Relaxed point defects in YAl7N8 (Cm)

Each is one defect in a periodic cell, named by the atoms that it adds and removes. Nearby atoms may have rearranged, and its site needn't be the most stable one. Unless it was free, the lattice is the bulk crystal's, which may come from another functional.

Be in place of one Al atom (Al27BeN32Y4, charge -1), loosely relaxed in r2SCAN:
64
Lattice="-5.0444 6.3776 5.5567 5.0444 6.3776 -5.5567 -5.1376 6.3776 -5.5599" pbc="T T T"
Al -0.089 11.151 -8.284
N -0.805 9.564 -7.556
Al -2.679 9.575 -7.389
Al -2.487 12.78 -7.376
N -0.584 12.768 -7.369
Al -2.65 15.929 -7.415
Y -5.142 6.409 -5.494
N -2.951 6.375 -5.512
Al -0.071 6.371 -5.465
N 1.938 6.386 -5.479
N -3.153 9.576 -5.49
Y -0.052 9.566 -5.547
N 2.14 9.571 -5.509
N -2.943 12.758 -5.514
Al -0.079 12.76 -5.488
Al -5.162 15.949 -5.471
N -3.152 15.94 -5.497
Al -5.162 9.556 -5.429
N -0.699 7.836 -4.48
Al -2.585 7.96 -4.508
Al 2.57 8.005 -4.502
N -5.771 11.056 -4.489
Al -2.549 11.182 -4.531
N -0.677 11.296 -4.461
Al -2.552 14.333 -4.532
N -5.767 14.474 -4.479
N -5.779 17.4 -4.468
N -5.754 8.119 -4.409
Al -0.042 4.811 -2.75
Be -5.114 8.063 -2.772
N -3.202 4.75 -2.718
N 1.886 4.82 -2.705
Al -0.053 7.935 -2.745
N 1.863 7.941 -2.705
N -3.247 8.017 -2.714
Al -5.13 11.099 -2.75
N -3.199 11.144 -2.708
Al -0.034 11.198 -2.722
Al -5.128 14.38 -2.74
N -3.2 14.377 -2.703
N -0.791 6.371 -2.024
N -5.842 9.534 -2.046
N -0.744 12.758 -1.968
Al -2.682 6.408 -1.855
Al -2.482 3.195 -1.806
N -0.557 3.188 -1.797
Al -2.507 9.547 -1.828
N -0.569 9.564 -1.808
N -5.648 12.749 -1.811
Al -7.576 12.754 -1.805
Al -2.621 12.756 -1.821
Y -5.093 9.515 -0.059
Y 0.005 6.381 -0.033
N -2.904 9.569 0.041
N -3.113 6.384 0.071
Al -2.506 4.777 1.019
Al -2.505 7.991 1.019
Al -2.514 11.142 1.025
Al -7.589 11.172 1.015
N -5.728 7.836 1.099
N -5.71 11.258 1.058
N -3.152 4.814 2.847
Al -5.078 7.938 2.829
N -3.151 7.947 2.848

Be in place of one Al atom (Al27BeN32Y4, charge +1), loosely relaxed in r2SCAN:
64
Lattice="-5.0444 6.3776 5.5567 5.0444 6.3776 -5.5567 -5.1376 6.3776 -5.5599" pbc="T T T"
Al -0.063 11.108 -8.302
N -0.794 9.555 -7.552
Al -2.796 15.889 -7.479
Al -2.668 9.553 -7.394
Al -2.483 12.734 -7.371
N -0.553 12.735 -7.362
N -3.088 15.927 -5.555
Al -0.042 6.342 -5.476
N -3.065 6.376 -5.491
N -3.154 9.568 -5.465
Y -0.071 9.601 -5.535
N 2.14 9.571 -5.485
N -2.908 12.76 -5.511
Al -0.053 12.758 -5.453
Al -5.144 15.997 -5.486
N 1.994 6.426 -5.448
Al -5.116 9.71 -5.432
Y -5.258 6.635 -5.325
N -0.688 7.811 -4.517
Al -2.561 7.939 -4.51
N -5.765 11.179 -4.548
Al -2.537 11.2 -4.516
Al -2.514 14.33 -4.527
N -5.782 14.538 -4.486
N -5.753 17.478 -4.513
Al 2.417 8.043 -4.431
N -0.675 11.325 -4.41
N -5.834 8.471 -3.915
Al -5.092 11.172 -2.859
Al -0.029 4.761 -2.78
Al -0.112 7.896 -2.761
N -3.187 4.706 -2.732
N 1.902 4.794 -2.71
N 1.788 7.886 -2.67
N -3.203 7.958 -2.692
N -3.196 11.136 -2.687
Al -0.031 11.219 -2.67
Al -5.132 14.37 -2.748
N -3.188 14.353 -2.709
Be -4.922 7.769 -2.611
N -5.874 9.276 -2.561
N -0.788 6.31 -2.061
N -0.692 12.781 -1.865
Al -2.479 3.169 -1.795
Al -2.644 6.337 -1.842
Al -2.495 9.535 -1.813
N -0.568 9.546 -1.807
Al -7.622 12.739 -1.784
N -5.667 12.687 -1.803
Al -2.587 12.76 -1.804
N -0.547 3.153 -1.742
Y -5.197 9.498 -0.282
Y 0.038 6.497 -0.093
N -3.005 9.578 0.027
N -3.116 6.39 0.062
Al -2.508 4.819 1.002
Al -2.533 8.011 1.013
Al -2.527 11.124 1.015
Al -7.596 11.17 0.997
N -5.689 11.191 0.996
N -5.67 7.905 1.075
N -3.144 4.795 2.836
Al -5.043 7.942 2.838
N -3.133 7.933 2.853

Be in place of one Al atom (Al27BeN32Y4, atomic moments summing to 0.8 μB), loosely relaxed in r2SCAN:
64
Lattice="-5.0444 6.3776 5.5567 5.0444 6.3776 -5.5567 -5.1376 6.3776 -5.5599" pbc="T T T"
Al -0.078 11.138 -8.29
N -0.8 9.566 -7.557
Al -2.674 9.568 -7.391
Al -2.486 12.764 -7.375
N -0.571 12.774 -7.376
Al -2.723 15.919 -7.437
N -2.995 6.371 -5.503
Al -0.054 6.36 -5.467
N 1.963 6.398 -5.47
N -3.15 9.572 -5.48
Y -0.062 9.575 -5.541
N 2.135 9.574 -5.502
N -2.93 12.762 -5.514
Al -0.067 12.759 -5.477
N -3.123 15.934 -5.517
Al -5.151 15.961 -5.475
Y -5.188 6.482 -5.439
Al -5.141 9.611 -5.435
N -0.694 7.822 -4.493
Al -2.572 7.952 -4.508
Al 2.506 8.019 -4.483
N -5.769 11.093 -4.503
Al -2.545 11.191 -4.527
Al -2.538 14.33 -4.526
N -5.77 14.494 -4.481
N -5.769 17.421 -4.487
N -0.677 11.309 -4.446
N -5.786 8.221 -4.285
Al -0.038 4.793 -2.758
Al -0.073 7.919 -2.751
Al -5.11 11.143 -2.788
N -3.198 4.737 -2.723
N 1.892 4.812 -2.706
Be -5.037 7.942 -2.715
N 1.839 7.923 -2.696
N -3.238 7.998 -2.706
N -3.196 11.14 -2.698
Al -0.034 11.205 -2.707
Al -5.129 14.378 -2.74
N -3.196 14.369 -2.705
N -5.866 9.474 -2.192
N -0.792 6.349 -2.038
N -0.723 12.766 -1.933
Al -2.483 3.188 -1.802
N -0.553 3.176 -1.776
Al -2.67 6.384 -1.849
Al -2.498 9.542 -1.821
N -0.566 9.555 -1.806
Al -7.594 12.75 -1.796
N -5.655 12.729 -1.803
Al -2.608 12.758 -1.818
Y 0.015 6.418 -0.052
Y -5.129 9.507 -0.134
N -2.946 9.569 0.04
N -3.115 6.388 0.068
Al -2.51 4.793 1.011
Al -2.514 7.996 1.021
Al -2.522 11.131 1.023
Al -7.59 11.17 1.012
N -5.698 11.229 1.036
N -5.702 7.863 1.094
N -3.152 4.809 2.842
Al -5.061 7.942 2.835
N -3.143 7.942 2.854

Be in place of one Al atom (Al27BeN32Y4, charge +3), loosely relaxed in r2SCAN:
64
Lattice="-5.0444 6.3776 5.5567 5.0444 6.3776 -5.5567 -5.1376 6.3776 -5.5599" pbc="T T T"
Al -0.084 11.152 -8.243
N -0.758 9.575 -7.453
Al -2.655 15.994 -7.394
Al -2.673 9.598 -7.349
Al -2.523 12.752 -7.35
N -0.604 12.784 -7.347
Y -4.825 6.383 -5.536
N 1.852 6.4 -5.483
N 1.975 9.535 -5.505
Al -5.163 9.561 -5.483
Al -0.051 12.707 -5.469
N -3.04 12.772 -5.528
N -3.179 15.979 -5.5
Y -0.26 9.329 -5.396
N -3.174 9.598 -5.443
Al -5.182 15.993 -5.421
N -2.556 6.753 -5.06
N -1.416 7.327 -4.847
Al 2.549 7.976 -4.581
N -5.762 8.035 -4.544
N -5.837 11 -4.493
Al -2.582 11.223 -4.543
N -0.671 11.227 -4.497
Al -2.574 14.305 -4.532
N -5.73 17.507 -4.463
N -5.746 14.495 -4.45
Be -2.911 8.327 -4.325
Al 0.009 4.795 -2.771
Al -5.172 8.016 -2.765
Al -5.096 11.092 -2.792
N -3.195 4.795 -2.712
N 1.916 4.823 -2.7
N 1.907 7.981 -2.736
N -3.258 8.107 -2.685
N -3.183 11.181 -2.708
Al -0.057 11.239 -2.737
Al -5.062 14.417 -2.731
N -3.172 14.394 -2.7
Al 0.096 8.005 -2.447
N -0.763 6.447 -2.163
Al -7.464 12.775 -2.208
N -5.863 9.583 -2.025
Al -2.67 6.463 -1.892
N -5.647 12.737 -1.87
N -0.712 12.765 -1.883
Al -2.528 3.197 -1.764
N -0.583 3.229 -1.792
Al -2.487 9.623 -1.811
N -0.557 9.604 -1.816
Al -2.594 12.784 -1.807
Y -5.019 9.399 -0.053
Al -5.054 12.499 -0.063
Y -0.11 6.34 -0.014
N -3.072 6.411 0.049
N -2.834 9.619 0.052
Al -2.58 4.727 0.963
Al -2.481 8.043 1.002
N -5.664 11.147 1.033
Al -2.474 11.195 1.03
N -5.748 7.771 1.116
Al -7.484 10.963 1.144
N -3.182 4.841 2.843
Al -5.124 7.957 2.85
N -3.163 7.979 2.862

Be in place of one Al atom (Al27BeN32Y4, charge +2, atomic moments summing to 0.7 μB), loosely relaxed in r2SCAN:
64
Lattice="-5.0444 6.3776 5.5567 5.0444 6.3776 -5.5567 -5.1376 6.3776 -5.5599" pbc="T T T"
Al -0.075 11.151 -8.237
Al -2.676 9.597 -7.353
N -0.759 9.579 -7.448
Al -2.519 12.756 -7.344
N -0.601 12.787 -7.345
Y -4.903 6.401 -5.526
N 1.848 6.411 -5.48
Al -5.164 9.567 -5.476
N -3.182 9.6 -5.45
N 1.97 9.55 -5.491
Al -0.048 12.713 -5.463
N -3.02 12.78 -5.517
N -3.162 15.999 -5.485
N -2.621 6.61 -5.375
Y -0.261 9.323 -5.393
Al -5.172 16 -5.413
N -1.495 7.345 -5.003
Al 2.535 7.993 -4.57
N -5.786 8.061 -4.521
N -5.846 10.987 -4.483
Al -2.57 11.216 -4.539
N -0.668 11.23 -4.49
Al -2.567 14.328 -4.523
N -5.749 14.512 -4.452
Be -2.838 8.256 -4.403
N -5.743 17.495 -4.449
Al -5.149 8.018 -2.759
Al -5.112 11.097 -2.786
N -3.189 4.798 -2.707
Al 0 4.812 -2.745
N 1.913 4.83 -2.697
N 1.903 7.988 -2.721
N -3.229 8.075 -2.741
N -3.19 11.174 -2.713
Al -0.049 11.244 -2.731
Al -5.075 14.415 -2.732
N -3.179 14.401 -2.698
Al 0.093 7.996 -2.41
N -0.742 6.44 -2.089
N -5.851 9.576 -2.008
Al -7.498 12.799 -1.964
Al -2.646 6.454 -1.887
N -5.626 12.733 -1.904
N -0.729 12.769 -1.899
Al -2.538 3.211 -1.763
N -0.589 3.226 -1.788
Al -7.696 9.632 -1.825
Al -2.499 9.607 -1.826
N -0.564 9.607 -1.811
Al -2.608 12.785 -1.816
Al -5.081 12.546 -0.075
Y -0.091 6.341 0.034
Y -5.043 9.449 -0.023
N -2.858 9.608 0.043
N -3.08 6.416 0.053
Al -2.587 4.751 1
Al -2.487 8.031 1.027
Al -2.485 11.187 1.03
N -5.741 7.784 1.116
Al -7.503 11.08 1.113
N -5.662 11.205 1.059
N -3.174 4.863 2.877
Al -5.11 7.958 2.853
N -3.156 7.982 2.867

Ca in place of one Al atom (Al27CaN32Y4, charge -1), loosely relaxed in r2SCAN:
64
Lattice="-5.0444 6.3776 5.5567 5.0444 6.3776 -5.5567 -5.1376 6.3776 -5.5599" pbc="T T T"
Al -0.008 11.116 -8.288
N -0.809 9.583 -7.545
Al -2.699 9.524 -7.425
Ca -2.538 12.756 -7.42
Al -2.699 15.987 -7.424
N -0.24 12.755 -7.327
N 2.144 9.62 -5.555
N -3 6.379 -5.528
Al -0.064 6.378 -5.471
N 1.942 6.378 -5.479
Y 4.997 6.378 -5.539
Al -5.156 9.567 -5.463
N -3.163 9.576 -5.502
Y -0.043 9.58 -5.542
Al -5.157 15.944 -5.463
N -3.164 15.935 -5.501
N -3.081 12.755 -5.236
Al -2.567 7.958 -4.573
Al 2.524 8.059 -4.57
N -0.72 7.838 -4.523
N -5.775 8.109 -4.45
Al -2.572 11.18 -4.471
N -0.677 11.301 -4.459
Al -2.573 14.33 -4.471
N -5.775 17.402 -4.45
N -5.769 11.007 -4.447
N -5.769 14.505 -4.448
N 1.752 4.535 -2.893
N 1.753 8.222 -2.894
N -3.145 4.724 -2.752
Al -0.083 4.774 -2.782
N -3.145 8.031 -2.751
Al -0.083 7.982 -2.781
Al -5.052 8.018 -2.731
Al -5.123 11.118 -2.721
N -3.21 11.113 -2.651
Al -0.034 11.202 -2.725
Al -5.123 14.393 -2.722
N -3.21 14.399 -2.651
N -0.74 6.378 -2.038
N -5.854 9.55 -1.989
N -0.774 12.755 -1.994
Al -2.67 6.378 -1.855
Al -2.472 3.196 -1.814
N -0.574 3.161 -1.791
Al -2.473 9.561 -1.813
N -0.575 9.595 -1.791
Al -7.579 12.756 -1.805
N -5.65 12.756 -1.809
Al -2.642 12.756 -1.825
Y -0.069 6.379 0.021
N -2.903 9.514 0.002
Y -5.09 9.555 0.014
Al -5.022 6.378 0.122
N -3.026 6.379 0.1
Al -2.492 4.765 1.041
Al -2.492 7.992 1.041
Al -2.521 11.075 0.987
Al -7.612 11.176 0.983
N -5.765 11.296 1.033
N -5.721 7.833 1.098
Al -5.079 7.931 2.832
N -3.156 4.858 2.852
N -3.157 7.898 2.852

Ca in place of one Al atom (Al27CaN32Y4, charge +1), loosely relaxed in r2SCAN:
64
Lattice="-5.0444 6.3776 5.5567 5.0444 6.3776 -5.5567 -5.1376 6.3776 -5.5599" pbc="T T T"
Al -0.06 11.148 -8.259
N -0.752 9.57 -7.513
Al -2.673 9.667 -7.421
Al -2.714 16.005 -7.355
N -0.668 12.711 -7.318
Al -2.56 12.758 -7.344
N -3.365 10.007 -5.711
N 1.92 6.407 -5.524
N -2.499 6.474 -5.478
Y -0.175 9.273 -5.469
N 2.055 9.523 -5.505
N -2.993 12.893 -5.516
N -3.185 16.03 -5.465
Al -0.062 12.691 -5.448
Al -5.173 15.974 -5.405
N -1.293 7.371 -5.18
Al 2.614 7.977 -4.582
Al -2.56 11.307 -4.609
N -5.619 8.046 -4.505
N -5.89 10.965 -4.483
N -0.683 11.183 -4.513
Al -2.553 14.403 -4.532
N -5.747 14.479 -4.48
N -5.707 17.51 -4.47
Ca -3.007 8.372 -4.261
Al 0.002 4.803 -2.776
N 1.907 4.89 -2.756
N 1.887 7.98 -2.758
Al -5.128 11.037 -2.813
Al -0.068 11.205 -2.758
Al -5.076 14.385 -2.764
N -3.179 4.812 -2.697
N -3.177 11.087 -2.742
N -3.181 14.394 -2.716
Al -5.248 7.959 -2.621
Al 0.034 7.927 -2.52
N -3.435 8.064 -2.113
N -0.78 6.388 -2.034
N -5.936 9.567 -2.001
N -5.559 12.679 -1.989
N -0.741 12.751 -1.953
N -0.625 3.205 -1.859
Al -7.445 12.787 -1.909
Al -2.61 12.767 -1.858
Al -2.537 3.205 -1.803
N -0.56 9.562 -1.819
Al -2.676 6.402 -1.707
Al -2.47 9.608 -1.656
Y -4.962 9.403 -0.073
Al -5.033 12.523 -0.114
Y -9.886 12.709 -0.067
Al -0.101 3.249 -0.016
Y -0.04 6.306 0.043
N -3.111 6.349 0.178
N -2.794 9.643 0.17
N -5.596 11.153 1.026
Al -2.454 11.234 1.041
Al -2.596 4.726 1.059
N -5.725 7.795 1.097
Al -2.478 8.004 1.075
Al -7.447 11.139 1.088
Al -5.092 7.953 2.826
N -3.206 4.859 2.912
N -3.14 7.979 2.9

Ca in place of one Al atom (Al27CaN32Y4, atomic moments summing to 0.8 μB), loosely relaxed in r2SCAN:
64
Lattice="-5.0444 6.3776 5.5567 5.0444 6.3776 -5.5567 -5.1376 6.3776 -5.5599" pbc="T T T"
Al -0.002 11.092 -8.295
N -0.806 9.568 -7.551
Al -2.692 9.519 -7.421
Ca -2.473 12.756 -7.398
Al -2.692 15.992 -7.421
N -0.175 12.756 -7.327
N -3.005 6.378 -5.519
Al -0.05 6.378 -5.474
N 1.946 6.378 -5.473
Y 4.988 6.378 -5.533
Al -5.141 9.571 -5.459
N -3.153 9.58 -5.499
Y -0.057 9.571 -5.542
N 2.134 9.623 -5.544
Al -5.141 15.941 -5.459
N -3.153 15.932 -5.499
N -3.128 12.756 -5.224
Al -2.581 7.96 -4.57
Al 2.526 8.059 -4.564
N -0.725 7.821 -4.496
N -5.75 11.045 -4.468
Al -2.58 11.178 -4.463
N -0.681 11.302 -4.466
Al -2.58 14.333 -4.463
N -5.75 14.466 -4.468
N -5.774 8.122 -4.449
N -5.774 17.389 -4.449
N 1.768 4.555 -2.871
N 1.768 8.202 -2.871
N -3.146 4.705 -2.754
Al -0.061 4.717 -2.788
Al -0.061 8.039 -2.787
N -3.146 8.051 -2.754
Al -5.047 8.042 -2.739
Al -5.119 11.136 -2.727
Al -0.031 11.208 -2.726
Al -5.119 14.376 -2.727
N -3.209 14.393 -2.65
N -3.209 11.119 -2.65
N -0.813 6.378 -2.146
N -5.851 9.566 -1.994
N -0.77 12.756 -1.993
Al -2.819 6.378 -1.857
Al -2.478 3.186 -1.805
N -0.574 3.159 -1.781
Al -2.478 9.571 -1.805
N -0.574 9.598 -1.781
Al -7.584 12.756 -1.799
N -5.654 12.756 -1.799
Al -2.641 12.756 -1.822
Y -0.084 6.379 -0.068
N -2.91 9.511 0.013
Y -5.102 9.562 0.014
Al -5.001 6.378 0.138
N -3.014 6.378 0.103
Al -2.485 4.767 1.044
Al -2.485 7.99 1.044
Al -2.519 11.075 0.993
Al -7.625 11.174 0.987
N -5.726 7.832 1.091
N -5.769 11.313 1.061
N -3.155 4.856 2.85
Al -5.075 7.926 2.831
N -3.155 7.9 2.85

Ca in place of one Al atom (Al27CaN32Y4, charge +3), loosely relaxed in r2SCAN:
64
Lattice="-5.0444 6.3776 5.5567 5.0444 6.3776 -5.5567 -5.1376 6.3776 -5.5599" pbc="T T T"
Al -0.118 11.151 -8.304
Al -2.664 9.523 -7.719
N -0.815 9.549 -7.639
Al 2.503 9.538 -7.403
Al -2.499 12.705 -7.309
N -0.619 12.682 -7.303
N -2.98 7.426 -6.028
N -2.819 8.698 -5.934
Y -0.018 9.609 -5.609
Y -4.992 6.471 -5.504
N 2.242 9.58 -5.515
N -2.979 12.689 -5.475
N -3.236 15.916 -5.466
Al -0.084 12.777 -5.442
Al -2.608 14.308 -4.563
N 0.089 7.837 -4.455
N -5.736 14.41 -4.539
N -5.691 17.465 -4.506
Al 2.234 7.868 -4.442
N -5.952 8 -4.396
N -5.86 11.012 -4.407
N -0.636 11.285 -4.411
Al -2.418 11.461 -4.278
Ca -2.088 7.441 -4.009
Al -0.094 4.89 -2.765
Al -5.113 14.368 -2.796
N -3.24 4.766 -2.67
N 1.845 4.835 -2.747
Al -5.143 11.119 -2.713
N -3.208 11.155 -2.662
Al -0.022 11.198 -2.656
N -3.204 14.364 -2.713
Al -5.223 8.009 -2.649
Al 0.164 7.992 -2.603
N 2.004 7.933 -2.502
N -3.395 8.015 -2.296
N -0.862 6.469 -2.055
Al -7.582 12.901 -2.136
N -5.847 9.614 -1.909
N -0.709 12.796 -1.939
N -0.623 3.224 -1.829
Al -2.494 9.571 -1.761
N -0.557 9.571 -1.82
N -5.694 12.794 -1.824
Al -2.571 12.774 -1.783
Al -7.677 9.598 -1.749
Al -2.749 6.372 -1.645
Y -0.029 6.261 -0.039
Y -4.994 9.6 0.047
N -3.059 12.648 0.017
Al -4.951 12.732 -0.011
Al -0.849 3.127 0.131
N -2.799 9.628 0.067
Al -0.094 9.56 0.078
N -3.159 6.326 0.159
Al -2.47 7.991 0.875
Al -2.419 11.182 0.994
N -5.899 11.423 1.02
Al -2.588 4.806 1.12
N -5.804 7.873 1.052
Al -7.587 10.783 1.217
N -3.219 8 2.551
Al -5.111 7.963 2.77
N -3.168 4.845 2.944

Ca in place of one Al atom (Al27CaN32Y4, charge +2, atomic moments summing to 0.7 μB), loosely relaxed in r2SCAN:
64
Lattice="-5.0444 6.3776 5.5567 5.0444 6.3776 -5.5567 -5.1376 6.3776 -5.5599" pbc="T T T"
Al -0.059 11.153 -8.251
N -0.743 9.565 -7.488
Al -2.676 9.667 -7.42
N -0.664 12.71 -7.31
Al -2.552 12.751 -7.336
Al -2.695 16.024 -7.35
N -3.343 9.973 -5.701
N 1.914 6.416 -5.525
N -2.524 6.494 -5.488
N 2.035 9.522 -5.508
N -3.02 12.882 -5.518
N -3.197 16.021 -5.469
Y -0.178 9.26 -5.447
Al -0.054 12.683 -5.447
Al -5.184 15.985 -5.387
N -1.369 7.237 -5.18
Al 2.624 7.982 -4.581
Al -2.564 11.303 -4.615
N -5.613 8.053 -4.506
N -5.886 10.962 -4.484
N -0.678 11.167 -4.522
Al -2.559 14.387 -4.537
N -5.74 14.475 -4.475
N -5.714 17.516 -4.455
Ca -3.009 8.38 -4.224
Al 0.005 4.819 -2.793
Al -5.119 11.042 -2.817
Al -0.068 11.215 -2.764
Al -5.063 14.388 -2.766
N -3.173 4.824 -2.71
N 1.906 4.891 -2.749
N 1.917 7.994 -2.749
N -3.173 11.094 -2.741
N -3.174 14.403 -2.717
Al -5.264 7.965 -2.617
Al 0.11 7.982 -2.413
N -0.78 6.447 -2.101
N -3.453 8.084 -2.097
N -5.927 9.585 -1.994
N -5.572 12.692 -1.982
Al -7.458 12.775 -1.976
N -0.74 12.756 -1.956
N -0.62 3.224 -1.864
Al -2.603 12.775 -1.865
Al -2.532 3.212 -1.802
N -0.562 9.589 -1.807
Al -2.683 6.423 -1.72
Al -2.472 9.624 -1.643
Y -4.953 9.371 -0.071
Al -5.003 12.468 -0.148
Y -9.901 12.705 -0.063
Al -0.09 3.25 -0.022
Y -0.073 6.296 0.025
N -3.094 6.347 0.168
N -2.785 9.651 0.181
Al -2.597 4.719 1.047
N -5.608 11.146 1.009
N -5.735 7.776 1.1
Al -2.472 8.007 1.069
Al -7.456 11.085 1.085
Al -2.455 11.242 1.05
Al -5.095 7.959 2.824
N -3.206 4.857 2.898
N -3.14 7.98 2.891

C in place of one N atom (Al28CN31Y4, charge +1), loosely relaxed in r2SCAN:
64
Lattice="-5.0444 6.3776 5.5567 5.0444 6.3776 -5.5567 -5.1376 6.3776 -5.5599" pbc="T T T"
Al -0.067 11.054 -8.321
N -0.797 9.523 -7.579
Al -2.791 15.883 -7.49
Al -2.663 9.544 -7.419
Al -2.527 12.713 -7.373
N -0.583 12.617 -7.284
Y -0.115 9.606 -5.552
N -3.089 15.937 -5.559
N -3.075 6.385 -5.508
Al -0.043 6.357 -5.49
N 1.964 6.402 -5.488
N -3.109 9.585 -5.495
N 2.075 9.589 -5.52
Al -5.097 9.699 -5.479
N -2.911 12.761 -5.512
Al -5.135 16 -5.488
Al -0.047 12.742 -5.408
Al -2.555 7.94 -4.553
N -5.769 11.174 -4.571
N -0.686 7.813 -4.52
Al 2.387 8.029 -4.476
Al -2.537 11.2 -4.524
Al -2.516 14.336 -4.543
N -5.793 14.546 -4.497
N -5.754 17.481 -4.518
N -0.68 11.322 -4.398
C -5.862 8.477 -4.005
Al -5.113 11.155 -2.872
Al -0.023 4.759 -2.785
Al -0.115 7.898 -2.762
Al -5.137 14.351 -2.762
N -3.192 4.716 -2.739
N 1.901 4.783 -2.728
N -3.072 7.942 -2.666
N 1.778 7.878 -2.674
N -3.211 11.115 -2.703
Al -0.025 11.212 -2.679
N -3.199 14.351 -2.734
Al -4.894 7.693 -2.604
N -5.898 9.315 -2.542
N -0.746 6.299 -2.046
N -0.726 12.783 -1.934
Al -2.495 3.162 -1.806
N -0.557 3.162 -1.785
Al -2.569 6.288 -1.814
Al -2.465 9.561 -1.792
N -0.556 9.556 -1.801
Al -7.627 12.736 -1.802
N -5.674 12.68 -1.816
Al -2.613 12.753 -1.839
Y -5.215 9.572 -0.244
Y 0.045 6.5 -0.073
N -3.013 9.58 0.023
N -3.115 6.386 0.056
Y -0.162 0.264 0.151
Al -2.512 4.799 0.988
N -5.672 7.916 1.045
Al -2.537 8.012 1.004
Al -2.526 11.129 1.003
Al -7.615 11.188 0.989
N -5.713 11.233 1.01
N -3.145 4.79 2.825
N -3.147 7.929 2.838
Al -5.058 7.95 2.81

C in place of one N atom (Al28CN31Y4, charge +3), loosely relaxed in r2SCAN:
64
Lattice="-5.0444 6.3776 5.5567 5.0444 6.3776 -5.5567 -5.1376 6.3776 -5.5599" pbc="T T T"
Al -0.036 11.093 -8.35
N -0.764 9.549 -7.65
Al -2.605 9.547 -7.514
Al -2.585 12.722 -7.364
N -0.605 12.721 -7.396
Al -2.812 15.899 -7.415
Al -4.844 9.628 -5.673
Y -0.217 9.573 -5.58
N 1.973 9.581 -5.588
N -3.097 6.393 -5.519
Al 0.001 6.37 -5.46
N 2.034 6.447 -5.457
N -2.987 9.572 -5.526
N -3.036 12.729 -5.515
N -3.089 15.938 -5.524
Al -5.11 15.952 -5.5
Y 4.846 6.605 -5.411
Al -2.565 14.309 -4.557
N -5.733 17.459 -4.551
N -0.646 7.787 -4.459
Al -2.506 7.894 -4.548
Al 2.298 8.138 -4.453
Al -2.493 11.233 -4.516
N -5.747 14.462 -4.539
N -5.831 10.601 -4.407
N -0.639 11.341 -4.432
C -6.06 9.193 -3.847
Al -0.005 4.789 -2.777
Al -5.095 14.37 -2.784
N -3.17 4.744 -2.743
N 1.907 4.785 -2.744
Al -0.076 7.892 -2.687
N 1.816 7.899 -2.655
N -3.079 7.96 -2.696
N -3.167 11.137 -2.701
Al -5.035 11.165 -2.703
Al -0.018 11.2 -2.68
N -3.178 14.349 -2.738
Al -4.898 7.857 -2.603
N -5.876 9.422 -2.34
N -0.697 6.303 -1.93
N -0.685 12.769 -1.908
N -0.539 3.141 -1.792
Al -2.518 3.167 -1.829
Al -2.555 6.3 -1.828
Al -2.433 9.571 -1.786
N -0.535 9.558 -1.807
Al -7.633 12.745 -1.808
N -5.658 12.71 -1.822
Al -2.577 12.784 -1.828
Y -5.222 9.568 -0.122
N -2.996 9.573 0.02
Y -0.117 6.223 0.114
Al -5.055 6.376 0.106
N -3.054 6.352 0.059
Al -2.672 4.71 0.999
N -5.706 7.858 1.047
Al -2.508 8.007 0.987
Al -2.504 11.128 0.996
Al -7.627 11.197 0.989
N -5.717 11.275 1.043
N -3.14 4.779 2.839
Al -5.042 7.918 2.786
N -3.131 7.929 2.808

C in place of one N atom (Al28CN31Y4, atomic moments summing to 0.8 μB), loosely relaxed in r2SCAN:
64
Lattice="-5.0444 6.3776 5.5567 5.0444 6.3776 -5.5567 -5.1376 6.3776 -5.5599" pbc="T T T"
Al -0.072 11.12 -8.3
N -0.797 9.558 -7.586
Al -2.658 9.568 -7.422
Al -2.527 12.754 -7.369
Al -2.681 15.928 -7.4
N -0.592 12.724 -7.332
Y -0.104 9.583 -5.563
Y -5.139 12.765 -5.553
N -2.976 6.383 -5.523
Al -0.083 6.373 -5.48
N 1.91 6.356 -5.506
Al -5.081 9.608 -5.544
N -3.097 9.588 -5.514
N 2.082 9.57 -5.526
N -2.951 12.76 -5.516
N -3.15 15.944 -5.493
Al -5.151 15.954 -5.469
Al -0.053 12.749 -5.447
N -0.682 7.834 -4.475
Al -2.559 7.954 -4.534
Al 2.447 7.97 -4.548
N -5.767 11.013 -4.496
Al -2.54 11.196 -4.533
Al -2.548 14.334 -4.539
N -5.769 14.49 -4.48
N -5.764 17.425 -4.484
C -5.788 8.176 -4.433
N -0.675 11.305 -4.447
Al -0.034 4.826 -2.756
Al -5.127 11.106 -2.755
N -3.199 4.756 -2.716
N 1.894 4.814 -2.722
Al -0.052 7.936 -2.733
N 1.86 7.935 -2.699
Al -5.065 7.958 -2.665
N -3.157 7.991 -2.683
N -3.203 11.123 -2.716
Al -0.023 11.194 -2.722
Al -5.12 14.376 -2.748
N -3.195 14.37 -2.715
N -0.75 6.369 -1.997
N -5.847 9.538 -2.01
N -0.75 12.757 -1.986
Al -2.492 3.188 -1.809
N -0.556 3.203 -1.84
Al -2.612 6.362 -1.826
Al -2.47 9.567 -1.801
N -0.552 9.57 -1.802
N -5.656 12.744 -1.824
Al -2.632 12.747 -1.842
Al -7.583 12.75 -1.818
Y -0.034 0.056 0.03
Y -5.098 9.579 0.003
N -2.908 9.565 0.044
N -3.098 6.374 0.073
Al -2.51 4.748 1.013
Al -2.502 7.989 1.02
Al -2.504 11.14 1.015
Al -7.61 11.184 1.014
N -5.719 7.843 1.08
N -5.74 11.301 1.075
N -3.144 4.801 2.844
Al -5.079 7.941 2.814
N -3.156 7.943 2.842
